Relaxed structures from a DFT study of these cases:
- Al on In's site with added H near the interface of amorphous Al2O3 on bixbyite In2O3(001)
- Al on In's site near the interface of amorphous Al2O3 on bixbyite In2O3(001)

They can include metastable forms and reference structures, such as a clean host or a free molecule. Learned potentials proposed many of the starting structures, and made any amorphous part.

A periodic cell (Al45In47O138, charge +1, net moment 1 μB), relaxed in r2SCAN:
230
Lattice="10.1571 0 0 0 10.1571 0 0 0 26.5713" pbc="T T T"
O 9.661 3.202 0.006
O 6.696 4.112 0.075
O 2.113 4.53 0.166
O 3.89 9.344 0.34
In 0.182 4.939 1.02
In 2.62 7.725 0.998
In 0.209 9.796 1.089
In 7.951 2.707 1.19
In 2.754 2.765 1.197
In 5.305 5.4 1.183
In 7.62 7.708 1.194
In 5.253 0.494 1.319
O 9.319 1.223 2.101
O 1.204 6.407 2.136
O 4.259 3.972 2.21
O 6.328 9.07 2.156
O 3.995 6.745 2.32
O 1.713 9.136 2.441
O 8.814 4.151 2.505
O 6.757 6.284 2.52
O 9.083 8.638 2.487
O 3.662 1.301 2.576
O 6.524 1.712 2.608
O 1.404 3.618 2.609
In 2.682 5.212 3.325
In 7.841 0.107 3.365
In 10.023 2.683 3.703
In 0.485 7.734 3.686
In 5.512 7.719 3.688
In 4.944 2.654 3.786
In 2.668 0.136 4.038
In 7.803 5.212 4.081
O 1.367 1.699 4.847
O 6.473 3.651 4.843
O 9.099 6.808 4.822
O 4.009 8.708 4.762
O 8.779 1.271 4.877
O 3.676 4.122 4.899
O 1.741 6.338 4.876
O 6.779 9.173 4.868
O 1.241 9.098 5.244
O 4.132 1.327 5.313
O 9.232 4.013 5.288
O 6.33 6.434 5.261
In 2.7 2.7 6.248
In 0.161 5.588 6.248
In 2.688 7.765 6.232
In 0.136 0.479 6.269
In 7.821 2.66 6.276
In 5.241 4.884 6.258
In 7.737 7.805 6.259
In 5.276 9.974 6.258
O 6.49 1.269 7.225
O 1.275 4.04 7.22
O 4.123 6.442 7.206
O 9.062 9.206 7.211
O 3.669 9.212 7.537
O 1.707 1.276 7.578
O 6.831 4.107 7.554
O 8.725 6.376 7.551
O 1.33 6.832 7.648
O 4.056 3.649 7.67
O 9.047 1.598 7.786
O 6.503 8.882 7.77
Al 7.762 0.18 8.417
In 2.696 5.246 8.45
In 9.912 7.841 8.735
In 0.483 2.686 8.773
In 5.631 2.661 8.754
In 4.893 7.827 8.761
In 2.685 0.176 9.104
In 7.776 5.255 9.095
O 6.893 1.192 9.807
O 6.415 6.81 9.815
O 8.639 9.333 9.796
O 4.048 1.743 9.909
O 9.134 3.704 9.855
O 1.302 8.783 9.863
O 1.719 4.135 9.986
O 3.641 6.403 9.962
O 6.378 4.041 10.292
O 9.195 6.487 10.314
O 4.074 9.163 10.311
O 1.275 1.382 10.35
In 7.817 2.693 11.225
In 7.708 7.843 11.216
In 0.086 10.027 11.241
In 5.228 0.539 11.266
In 2.692 2.7 11.343
In 0.147 4.916 11.298
In 5.262 5.614 11.275
In 2.667 7.838 11.29
O 4.143 4.06 12.17
O 6.28 9.152 12.203
O 1.236 6.457 12.334
O 9.191 1.395 12.357
O 6.426 1.826 12.559
O 8.765 4.133 12.625
O 6.812 6.398 12.578
O 9.079 8.794 12.572
O 1.66 9.227 12.63
O 4.025 6.902 12.674
O 3.629 1.337 12.83
O 1.38 3.682 12.764
In 7.672 0.162 13.401
In 2.742 5.304 13.394
In 4.943 2.778 13.808
In 0.383 7.788 13.763
In 9.996 2.766 13.915
In 5.508 7.782 13.906
In 7.89 5.345 14.13
In 2.544 0.106 14.247
O 3.93 4.36 14.831
O 6.975 8.997 14.849
O 8.933 7.019 14.866
O 6.729 3.607 15.036
O 4.148 9.105 14.986
O 1.07 1.455 15.093
O 8.682 1.156 15.178
O 5.81 1.295 15.151
O 6.144 6.207 15.245
O 2.122 6.314 15.241
O 9.359 4.197 15.357
O 1.098 8.943 15.418
Al 7.262 2.044 15.764
Al 7.977 8.098 15.916
Al 4.763 0.225 16.047
Al 10.13 0.208 16.087
Al 5.976 4.755 16.186
O 3.349 1.244 16.308
Al 3.091 4.999 16.29
O 1.642 3.931 16.44
Al 1.699 7.375 16.636
Al 0.08 4.812 16.743
Al 1.9 2.14 16.75
O 9.111 9.086 16.9
O 4.632 4.121 17.158
O 0.164 6.543 17.235
O 7.432 4.899 17.347
O 7.024 7.658 17.336
O 0.596 1.126 17.537
O 7.32 2.117 17.535
O 5.628 10.007 17.509
O 3.022 6.267 17.592
O 1.42 8.584 17.975
Al 9.822 8.132 18.315
Al 7.996 3.536 18.397
O 9.774 3.996 18.366
Al 7.428 6.324 18.361
O 2.399 2.828 18.53
Al 5.851 8.455 18.459
Al 4.126 3.239 18.584
Al 6.521 0.887 18.689
O 4.17 8.238 18.95
O 5.923 6.513 19.23
Al 0.71 0.726 19.272
Al 3.783 6.428 19.282
Al 2.554 8.766 19.282
O 4.994 1.849 19.382
O 8.739 6.958 19.417
Al 1.067 3.599 19.468
O 6.813 9.441 19.561
O 9.716 9.524 19.612
O 6.901 3.957 19.705
O 4.176 4.591 19.712
O 2.406 0.29 19.773
O 7.69 1.472 20.023
O 2.169 7.263 20.112
O 0.251 2.189 20.214
Al 5.868 5.297 20.599
Al 8.209 9.878 20.64
O 1.785 4.718 20.65
Al 3.906 1.013 20.759
Al 6.474 2.58 20.893
O 4.359 6.358 21.197
Al 8.458 6.814 21.221
Al 1.504 6.32 21.433
O 3.064 2.422 21.537
Al 3.588 4.219 21.485
Al 9.278 2.3 21.636
O 5.533 1.21 21.717
O 7.18 5.755 21.746
O 5.407 3.933 21.781
O 7.865 8.414 21.786
O 3.704 9.493 21.768
O 9.122 0.56 22.041
O 9.948 6.156 21.951
O 7.756 3.019 22.07
Al 3.955 7.739 22.18
O 0.181 3.385 22.619
O 2.316 7.3 22.737
Al 1.876 2.793 22.926
O 1.455 0.918 22.983
Al 6.826 4.222 23.081
O 2.807 4.45 23.084
Al 2.908 10.129 23.202
Al 6.97 8.331 23.339
Al 10.112 0.05 23.409
Al 9.874 4.974 23.38
Al 5.7 1.163 23.453
O 5.221 7.827 23.48
O 0.057 8.539 23.957
O 6.893 10.032 24.005
O 4.096 0.868 24.141
O 6.173 2.701 24.134
O 8.314 4.706 24.13
O 5.912 5.337 24.259
O 0.848 5.806 24.497
O 7.864 7.331 24.462
Al 1.714 7.589 24.481
O 2.533 9.219 24.619
O 1.724 2.985 24.702
O 9.473 1.03 24.81
Al 2.466 4.764 24.949
Al 4.909 6.669 24.866
O 3.18 6.644 25.247
Al 7.891 0.392 25.403
Al 7.424 5.694 25.37
Al 9.388 7.761 25.403
Al 0.493 2.16 25.612
O 4.288 4.354 25.605
Al 5.539 2.991 25.744
Al 3.232 0.356 25.754
O 6.016 6.797 26.313
O 0.877 7.997 26.299
O 8.564 9.166 26.334
O 6.864 1.36 26.432
O 4.266 1.863 26.491
O 8.789 6.321 26.549
O 1.605 1.051 26.557

A periodic cell (Al45In47O138), relaxed in r2SCAN:
230
Lattice="10.1571 0 0 0 10.1571 0 0 0 26.5713" pbc="T T T"
O 9.595 3.227 0.004
O 6.483 4.021 0.146
O 1.96 4.519 0.276
O 3.876 9.479 0.363
In 2.673 7.774 0.962
In 7.876 2.696 1.136
In 0.084 4.962 1.095
In 0.213 9.838 1.081
In 2.708 2.79 1.249
In 7.602 7.756 1.155
In 5.289 0.577 1.267
In 5.351 5.436 1.27
O 9.314 1.245 2.115
O 4.201 4.037 2.245
O 1.194 6.442 2.152
O 6.309 9.098 2.152
O 4.005 6.797 2.344
O 1.716 9.174 2.437
O 8.74 4.14 2.506
O 6.79 6.341 2.548
O 9.07 8.664 2.483
O 3.661 1.342 2.574
O 6.505 1.74 2.644
O 1.37 3.636 2.693
In 7.825 0.123 3.345
In 2.655 5.25 3.327
In 9.98 2.677 3.703
In 0.473 7.764 3.67
In 5.51 7.766 3.688
In 4.92 2.683 3.785
In 2.661 0.157 4.025
In 7.789 5.228 4.095
O 9.094 6.824 4.828
O 4 8.735 4.78
O 8.751 1.273 4.891
O 1.343 1.698 4.859
O 6.45 3.673 4.856
O 3.654 4.146 4.92
O 1.727 6.359 4.893
O 6.773 9.195 4.878
O 1.229 9.108 5.246
O 4.117 1.347 5.319
O 9.209 4.022 5.297
O 6.311 6.455 5.273
In 2.678 2.711 6.242
In 0.15 5.599 6.24
In 2.673 7.78 6.232
In 0.12 0.483 6.265
In 7.799 2.666 6.275
In 5.221 4.897 6.26
In 7.726 7.816 6.255
In 5.259 9.987 6.256
O 6.471 1.275 7.234
O 1.253 4.046 7.223
O 4.106 6.451 7.215
O 9.051 9.209 7.219
O 3.658 9.217 7.547
O 1.693 1.279 7.586
O 6.811 4.109 7.56
O 8.71 6.38 7.554
O 4.036 3.654 7.682
O 1.317 6.837 7.656
O 9.027 1.597 7.792
O 6.491 8.89 7.777
Al 7.748 0.178 8.418
In 2.678 5.247 8.447
In 9.897 7.839 8.736
In 0.469 2.681 8.771
In 5.611 2.659 8.754
In 4.882 7.827 8.76
In 2.67 0.17 9.106
In 7.765 5.249 9.092
O 6.876 1.184 9.815
O 6.401 6.802 9.816
O 8.626 9.327 9.802
O 4.038 1.729 9.909
O 9.118 3.693 9.852
O 1.29 8.775 9.87
O 1.708 4.126 9.984
O 3.627 6.396 9.963
O 6.368 4.031 10.292
O 9.181 6.478 10.316
O 4.062 9.153 10.318
O 1.26 1.373 10.355
In 7.799 2.677 11.224
In 7.696 7.834 11.215
In 0.076 10.014 11.247
In 5.216 0.526 11.274
In 2.685 2.685 11.34
In 0.131 4.9 11.293
In 5.245 5.597 11.269
In 2.658 7.824 11.293
O 4.139 4.035 12.16
O 6.269 9.136 12.211
O 1.223 6.438 12.332
O 9.171 1.374 12.357
O 6.416 1.808 12.575
O 8.743 4.112 12.61
O 6.799 6.382 12.573
O 9.07 8.78 12.572
O 1.653 9.207 12.636
O 1.355 3.658 12.743
O 4.016 6.876 12.672
O 3.626 1.303 12.823
In 7.658 0.136 13.416
In 2.728 5.275 13.378
In 4.926 2.733 13.835
In 0.374 7.771 13.762
In 9.988 2.734 13.903
In 5.51 7.744 13.911
In 7.868 5.318 14.115
In 2.562 0.065 14.258
O 3.825 4.246 14.803
O 8.914 6.997 14.843
O 6.979 8.958 14.866
O 4.157 9.041 14.981
O 1.064 1.414 15.067
O 6.716 3.566 15.065
O 8.681 1.126 15.184
O 5.813 1.228 15.17
O 6.113 6.146 15.233
O 2.149 6.285 15.238
O 9.336 4.176 15.315
O 1.1 8.904 15.424
Al 7.253 1.999 15.774
Al 7.999 8.074 15.938
Al 4.782 0.134 16.071
Al 10.14 0.176 16.081
O 3.353 1.17 16.249
Al 6.031 4.738 16.238
Al 3.059 4.93 16.274
O 1.6 3.87 16.402
Al 1.673 7.308 16.647
Al 1.921 2.091 16.711
Al 0.054 4.776 16.705
O 9.135 9.066 16.914
O 4.638 4.094 17.114
O 0.11 6.51 17.181
O 7.066 7.599 17.348
O 7.464 4.872 17.38
O 0.637 1.078 17.52
O 7.302 2.058 17.542
O 2.853 6.12 17.631
O 5.582 9.894 17.568
O 1.466 8.504 18.01
O 9.766 3.937 18.303
Al 9.867 8.135 18.35
Al 8.001 3.47 18.402
Al 7.594 6.316 18.392
O 2.454 2.778 18.458
Al 4.176 3.199 18.552
Al 5.858 8.293 18.567
Al 6.515 0.809 18.706
O 4.146 7.998 18.971
Al 0.763 0.707 19.262
Al 1.098 3.591 19.342
Al 2.6 8.715 19.341
O 5.017 1.811 19.375
Al 3.367 6.222 19.386
O 6.212 6.589 19.391
O 8.905 6.95 19.442
O 6.822 9.402 19.592
O 9.745 9.536 19.601
O 6.938 3.908 19.716
O 4.29 4.563 19.654
O 2.463 0.267 19.76
O 7.722 1.443 20.031
O 0.307 2.194 20.161
O 1.881 4.874 20.256
O 2.111 7.324 20.293
Al 5.948 5.315 20.592
Al 8.241 9.834 20.653
Al 3.94 1.013 20.771
Al 6.499 2.565 20.911
O 4.298 6.269 21.211
Al 8.573 6.783 21.249
Al 3.696 4.242 21.418
O 3.108 2.476 21.514
Al 9.274 2.271 21.558
Al 1.668 6.168 21.633
O 5.547 1.225 21.735
O 7.314 5.679 21.735
O 5.456 3.946 21.787
O 7.906 8.372 21.798
O 3.747 9.502 21.778
O 9.181 0.539 22.014
O 10.059 6.121 22.002
O 7.767 2.949 22.104
Al 3.999 7.723 22.196
O 0.158 3.392 22.503
O 2.507 4.678 22.696
Al 1.838 2.863 22.82
O 2.407 7.355 22.861
O 1.501 0.979 22.955
Al 6.945 4.239 23.084
Al 2.946 0.004 23.208
Al 6.954 8.298 23.344
Al 0.01 0.086 23.404
Al 9.967 4.959 23.403
Al 5.743 1.193 23.48
O 5.23 7.742 23.493
O 0.12 8.583 23.964
O 6.913 10.027 23.986
O 4.121 0.929 24.131
O 6.176 2.735 24.173
O 8.442 4.676 24.171
O 6.133 5.395 24.176
O 7.959 7.384 24.445
Al 1.766 7.71 24.541
O 1.663 3.159 24.605
O 0.863 5.882 24.566
O 2.512 9.354 24.663
O 9.497 1.064 24.788
Al 4.84 6.362 24.897
Al 2.336 4.876 25.16
O 4.119 4.588 25.317
Al 7.502 5.803 25.264
Al 7.932 0.359 25.386
Al 9.459 7.782 25.405
O 3.143 6.815 25.453
Al 0.476 2.26 25.582
Al 5.28 3.273 25.587
Al 3.239 0.477 25.758
O 6.031 6.736 26.3
O 0.886 8.084 26.337
O 8.618 9.154 26.321
O 4.229 2.011 26.448
O 1.6 1.177 26.537
O 6.95 1.175 26.535
O 8.798 6.345 26.554

A periodic cell (Al45In47O138, charge +2), relaxed in r2SCAN:
230
Lattice="10.1571 0 0 0 10.1571 0 0 0 26.5713" pbc="T T T"
O 6.507 4.029 0.125
O 1.98 4.542 0.272
O 3.88 9.483 0.36
In 2.685 7.772 0.924
In 0.085 4.98 1.033
In 0.222 9.833 1.046
In 7.888 2.7 1.098
In 7.593 7.762 1.11
In 5.303 0.583 1.236
In 2.714 2.793 1.215
In 5.338 5.433 1.219
O 9.326 1.24 2.104
O 1.188 6.436 2.133
O 6.312 9.105 2.134
O 4.214 4.037 2.228
O 4.002 6.799 2.325
O 1.716 9.167 2.429
O 8.757 4.139 2.474
O 6.786 6.344 2.505
O 9.066 8.661 2.457
O 3.678 1.341 2.575
O 6.521 1.748 2.625
O 1.394 3.617 2.684
In 7.832 0.123 3.302
In 2.655 5.248 3.27
In 9.986 2.668 3.646
In 0.466 7.764 3.619
In 5.509 7.773 3.631
In 4.931 2.675 3.744
In 2.672 0.143 3.977
In 7.788 5.231 4.019
O 1.367 1.681 4.824
O 6.449 3.659 4.849
O 9.092 6.836 4.82
O 4.005 8.747 4.761
O 8.741 1.262 4.891
O 3.649 4.136 4.892
O 1.734 6.358 4.859
O 6.802 9.217 4.862
O 9.209 4.032 5.24
O 6.302 6.432 5.197
O 1.203 9.092 5.249
O 4.188 1.361 5.363
In 0.159 0.495 6.208
In 2.676 2.71 6.186
In 7.799 2.716 6.217
In 5.197 4.915 6.185
In 0.167 5.582 6.159
In 2.681 7.775 6.174
In 7.704 7.766 6.2
In 5.253 9.952 6.245
O 1.25 4.052 7.187
O 4.085 6.432 7.179
O 9.067 9.237 7.41
O 6.508 1.242 7.545
O 6.773 4.12 7.537
O 8.729 6.354 7.529
O 1.697 1.3 7.581
O 9.085 1.698 7.621
O 1.342 6.824 7.617
O 6.38 8.702 7.563
O 3.609 9.203 7.553
O 3.989 3.666 7.659
Al 7.928 0.28 8.206
In 2.668 5.255 8.401
In 0.492 2.722 8.735
In 5.518 2.764 8.728
In 9.961 7.723 8.689
In 4.848 7.796 8.72
In 2.65 0.171 9.078
In 7.754 5.241 9.067
O 6.364 6.761 9.82
O 7.511 9.629 9.824
O 9.132 3.705 9.859
O 3.591 6.4 9.946
O 1.104 8.854 9.89
O 8.432 0.661 10.035
O 4.174 1.67 9.95
O 1.709 4.164 9.968
O 1.34 1.435 10.345
O 6.41 3.932 10.284
O 9.129 6.555 10.298
O 3.959 9.122 10.318
In 2.714 2.746 11.33
In 7.897 2.742 11.349
In 0.143 4.945 11.289
In 5.209 5.591 11.268
In 2.586 7.804 11.289
In 7.583 7.792 11.291
In 0.149 0.033 11.368
In 4.976 0.395 11.503
O 4.172 4.026 12.162
O 1.181 6.484 12.34
O 6.165 9.077 12.322
O 6.409 1.732 12.433
O 9.019 8.858 12.436
O 9.228 1.467 12.532
O 8.778 4.205 12.624
O 6.75 6.329 12.588
O 1.656 9.25 12.637
O 1.373 3.712 12.726
O 3.981 6.871 12.661
O 3.577 1.326 12.866
In 2.711 5.307 13.419
In 7.622 0.142 13.462
In 0.319 7.842 13.743
In 4.937 2.748 13.851
In 10.064 2.812 13.99
In 5.455 7.705 13.987
In 7.856 5.334 14.16
In 2.521 0.073 14.343
O 3.784 4.207 14.794
O 8.89 7.045 14.801
O 6.965 8.935 14.886
O 4.136 9.045 14.99
O 5.835 1.199 15.095
O 1.062 1.455 15.114
O 6.709 3.547 15.054
O 8.667 1.1 15.229
O 6.084 6.101 15.245
O 9.316 4.209 15.342
O 2.202 6.301 15.267
O 1.032 8.966 15.38
Al 7.249 1.985 15.788
Al 8.007 8.091 15.97
Al 4.798 0.134 16.065
Al 10.111 0.196 16.117
O 3.37 1.181 16.235
Al 6.053 4.711 16.282
Al 3.069 4.897 16.296
O 1.583 3.867 16.396
Al 1.929 2.093 16.749
Al 1.69 7.229 16.716
Al 0.04 4.755 16.756
O 9.13 9.067 16.95
O 4.637 4.068 17.108
O 0.096 6.491 17.171
O 7.064 7.566 17.343
O 7.488 4.847 17.392
O 0.644 1.074 17.548
O 7.268 2.065 17.539
O 5.606 9.888 17.546
O 2.844 6.07 17.667
O 1.472 8.485 17.995
O 9.772 3.915 18.336
Al 8.006 3.433 18.445
Al 7.604 6.297 18.408
Al 9.87 8.144 18.377
O 2.459 2.79 18.46
Al 4.185 3.196 18.573
Al 5.867 8.28 18.57
Al 6.506 0.804 18.712
O 4.149 7.99 18.947
Al 0.768 0.707 19.295
Al 2.607 8.71 19.337
O 5.008 1.793 19.366
Al 1.112 3.586 19.383
Al 3.392 6.221 19.412
O 6.215 6.584 19.393
O 8.915 6.946 19.445
O 6.824 9.399 19.589
O 9.757 9.532 19.618
O 6.929 3.913 19.722
O 4.3 4.56 19.663
O 2.47 0.261 19.754
O 7.724 1.457 19.998
O 0.322 2.192 20.192
O 1.901 4.859 20.299
O 2.115 7.317 20.284
Al 5.955 5.317 20.605
Al 8.242 9.839 20.657
Al 3.951 1.008 20.775
Al 6.514 2.568 20.919
O 4.307 6.277 21.207
Al 8.584 6.787 21.258
Al 3.705 4.237 21.434
O 3.12 2.473 21.516
Al 9.306 2.279 21.598
Al 1.676 6.173 21.642
O 5.564 1.222 21.726
O 7.324 5.682 21.738
O 5.466 3.945 21.795
O 7.912 8.376 21.792
O 3.757 9.503 21.772
O 9.178 0.543 22.015
O 10.069 6.122 22.006
O 7.788 2.955 22.097
Al 4.01 7.729 22.195
O 0.184 3.398 22.534
O 2.542 4.677 22.738
Al 1.864 2.86 22.839
O 1.505 0.977 22.948
O 2.417 7.359 22.854
Al 6.955 4.238 23.082
Al 2.95 0.002 23.201
Al 6.961 8.297 23.337
Al 0.018 0.076 23.394
Al 9.97 4.966 23.409
Al 5.749 1.188 23.474
O 5.237 7.743 23.491
O 0.13 8.573 23.951
O 6.917 10.023 23.978
O 4.126 0.93 24.124
O 6.189 2.729 24.164
O 8.447 4.67 24.172
O 6.134 5.39 24.17
O 7.967 7.377 24.432
Al 1.773 7.711 24.528
O 1.703 3.141 24.624
O 0.869 5.882 24.572
O 2.515 9.356 24.659
O 9.511 1.055 24.781
Al 4.852 6.379 24.88
Al 2.357 4.875 25.143
Al 7.506 5.797 25.251
Al 7.941 0.356 25.367
O 4.141 4.603 25.355
O 3.153 6.823 25.44
Al 9.467 7.774 25.385
Al 0.49 2.247 25.567
Al 5.297 3.276 25.573
Al 3.247 0.476 25.746
O 6.04 6.754 26.285
O 0.89 8.085 26.332
O 8.626 9.15 26.303
O 4.244 2.011 26.442
O 1.61 1.171 26.54
O 6.966 1.17 26.525
O 8.805 6.343 26.538
O 9.616 3.22 26.561

A periodic cell (Al45In47O138, charge +2), relaxed in HSE06:
230
Lattice="10.1571 0 0 0 10.1571 0 0 0 26.5713" pbc="T T T"
O 9.598 3.22 0.01
O 6.455 3.992 0.186
O 1.96 4.519 0.278
O 3.872 9.499 0.382
In 2.686 7.789 0.939
In 7.877 2.696 1.119
In 0.081 4.972 1.055
In 7.603 7.768 1.138
In 0.216 9.844 1.075
In 2.712 2.796 1.234
In 5.297 0.587 1.255
In 5.351 5.44 1.252
O 9.315 1.244 2.13
O 1.181 6.436 2.148
O 4.197 4.057 2.246
O 6.316 9.108 2.16
O 4.003 6.808 2.335
O 1.707 9.176 2.448
O 8.751 4.142 2.492
O 6.785 6.357 2.535
O 9.063 8.674 2.489
O 3.671 1.354 2.584
O 6.506 1.74 2.651
O 1.389 3.621 2.701
In 7.824 0.133 3.329
In 2.646 5.256 3.28
In 0.473 7.771 3.636
In 9.98 2.674 3.663
In 5.507 7.784 3.65
In 4.92 2.696 3.755
In 2.659 0.166 3.994
In 7.793 5.24 4.043
O 1.343 1.691 4.847
O 6.443 3.692 4.848
O 9.101 6.833 4.829
O 4.012 8.764 4.771
O 8.742 1.271 4.91
O 3.648 4.16 4.907
O 1.74 6.371 4.871
O 6.786 9.225 4.906
O 6.315 6.476 5.24
O 4.136 1.377 5.339
O 9.202 4.032 5.261
O 1.222 9.107 5.263
In 0.14 0.497 6.235
In 2.658 2.732 6.19
In 7.793 2.714 6.229
In 5.2 4.939 6.191
In 0.172 5.584 6.165
In 2.697 7.787 6.183
In 7.727 7.799 6.218
In 5.243 9.999 6.233
O 1.238 4.054 7.205
O 4.123 6.477 7.207
O 9.067 9.207 7.335
O 6.45 1.319 7.354
O 6.778 4.146 7.534
O 8.731 6.372 7.532
O 1.685 1.305 7.587
O 3.986 3.701 7.648
O 1.36 6.819 7.611
O 3.665 9.222 7.552
O 9.025 1.631 7.71
O 6.506 8.902 7.728
Al 7.771 0.2 8.161
In 2.677 5.267 8.415
In 0.466 2.712 8.744
In 5.522 2.771 8.683
In 9.979 7.741 8.66
In 4.88 7.841 8.747
In 2.662 0.186 9.077
In 7.757 5.256 9.062
O 6.389 6.795 9.825
O 7.303 0.776 9.948
O 4.172 1.7 9.914
O 9.119 3.727 9.856
O 3.611 6.419 9.949
O 1.139 8.839 9.858
O 8.319 9.85 9.938
O 1.703 4.161 9.963
O 1.323 1.418 10.34
O 6.382 3.954 10.252
O 9.152 6.573 10.283
O 3.981 9.152 10.314
In 2.706 2.742 11.324
In 7.836 2.747 11.309
In 0.145 4.94 11.289
In 5.209 5.594 11.266
In 2.619 7.814 11.296
In 7.635 7.77 11.311
In 0.152 10.121 11.336
In 5.057 0.457 11.435
O 4.149 4.043 12.155
O 6.234 9.11 12.227
O 9.183 1.428 12.396
O 1.2 6.471 12.354
O 6.395 1.786 12.507
O 9.052 8.821 12.479
O 8.762 4.181 12.606
O 6.753 6.327 12.582
O 1.673 9.238 12.597
O 1.359 3.707 12.712
O 3.994 6.867 12.668
O 3.592 1.324 12.822
In 7.633 0.14 13.427
In 2.716 5.298 13.426
In 0.327 7.827 13.752
In 4.923 2.73 13.853
In 10.027 2.785 13.924
In 5.463 7.708 13.972
In 7.852 5.313 14.156
In 2.516 0.086 14.302
O 3.776 4.183 14.792
O 8.895 7.008 14.8
O 6.981 8.919 14.836
O 4.147 9.065 14.94
O 5.816 1.206 15.127
O 1.049 1.494 15.075
O 6.698 3.549 15.061
O 8.652 1.115 15.17
O 6.086 6.097 15.237
O 9.309 4.166 15.312
O 2.239 6.288 15.309
O 0.984 9.056 15.28
Al 7.238 1.986 15.78
Al 8.006 8.073 15.941
Al 4.775 0.129 16.06
Al 10.101 0.207 16.067
O 3.339 1.16 16.206
Al 6.051 4.71 16.279
Al 3.078 4.856 16.304
O 1.577 3.857 16.401
Al 1.913 2.084 16.72
Al 0.013 4.707 16.734
Al 1.704 7.093 16.811
O 9.133 9.06 16.91
O 4.641 4.053 17.111
O 0.081 6.434 17.166
O 7.07 7.567 17.332
O 7.483 4.84 17.395
O 0.641 1.056 17.518
O 7.277 2.046 17.537
O 5.583 9.878 17.545
O 2.851 5.994 17.713
O 1.467 8.429 17.982
O 9.759 3.887 18.325
Al 7.995 3.422 18.441
Al 7.611 6.299 18.398
Al 9.849 8.166 18.354
O 2.454 2.772 18.451
Al 4.176 3.184 18.578
Al 5.863 8.271 18.56
Al 6.494 0.795 18.709
O 4.144 7.966 18.935
Al 0.772 0.712 19.271
Al 2.603 8.688 19.327
O 4.997 1.778 19.366
Al 1.111 3.582 19.367
Al 3.398 6.197 19.446
O 6.219 6.571 19.381
O 8.914 6.961 19.435
O 6.826 9.391 19.574
O 9.753 9.544 19.591
O 2.463 0.237 19.742
O 6.929 3.895 19.726
O 4.307 4.538 19.679
O 7.712 1.443 20.009
O 0.32 2.187 20.179
O 1.899 4.857 20.283
O 2.131 7.311 20.301
Al 5.963 5.306 20.603
Al 8.242 9.838 20.646
Al 3.945 0.998 20.78
Al 6.514 2.56 20.93
O 4.313 6.271 21.207
Al 8.586 6.789 21.252
Al 3.712 4.217 21.438
O 3.116 2.461 21.521
Al 9.303 2.271 21.59
Al 1.684 6.158 21.647
O 5.554 1.225 21.736
O 7.331 5.678 21.73
O 5.474 3.945 21.806
O 7.91 8.378 21.789
O 3.75 9.504 21.784
O 9.19 0.536 22.009
O 10.073 6.123 22.001
O 7.787 2.945 22.109
Al 4.006 7.724 22.198
O 0.177 3.398 22.52
O 2.531 4.666 22.715
Al 1.851 2.86 22.836
O 2.424 7.346 22.867
O 1.505 0.98 22.966
Al 6.961 4.24 23.092
Al 2.952 0.009 23.214
Al 6.958 8.312 23.337
Al 0.017 0.084 23.405
Al 9.983 4.969 23.405
Al 5.743 1.2 23.484
O 5.242 7.738 23.488
O 0.141 8.585 23.971
O 6.913 10.034 23.987
O 4.124 0.936 24.138
O 6.185 2.736 24.183
O 8.456 4.697 24.17
O 6.147 5.395 24.187
O 7.972 7.416 24.442
Al 1.782 7.71 24.539
O 1.673 3.155 24.619
O 0.884 5.884 24.569
O 2.525 9.356 24.669
O 9.501 1.061 24.789
Al 4.851 6.368 24.897
Al 2.344 4.87 25.159
Al 7.522 5.841 25.238
O 4.128 4.604 25.331
Al 7.935 0.36 25.382
Al 9.474 7.803 25.406
O 3.158 6.829 25.47
Al 0.479 2.256 25.581
Al 5.281 3.279 25.588
Al 3.241 0.483 25.76
O 6.048 6.739 26.303
O 8.629 9.165 26.332
O 0.894 8.101 26.354
O 4.227 2.014 26.454
O 8.807 6.362 26.546
O 1.596 1.179 26.552
O 6.964 1.16 26.551
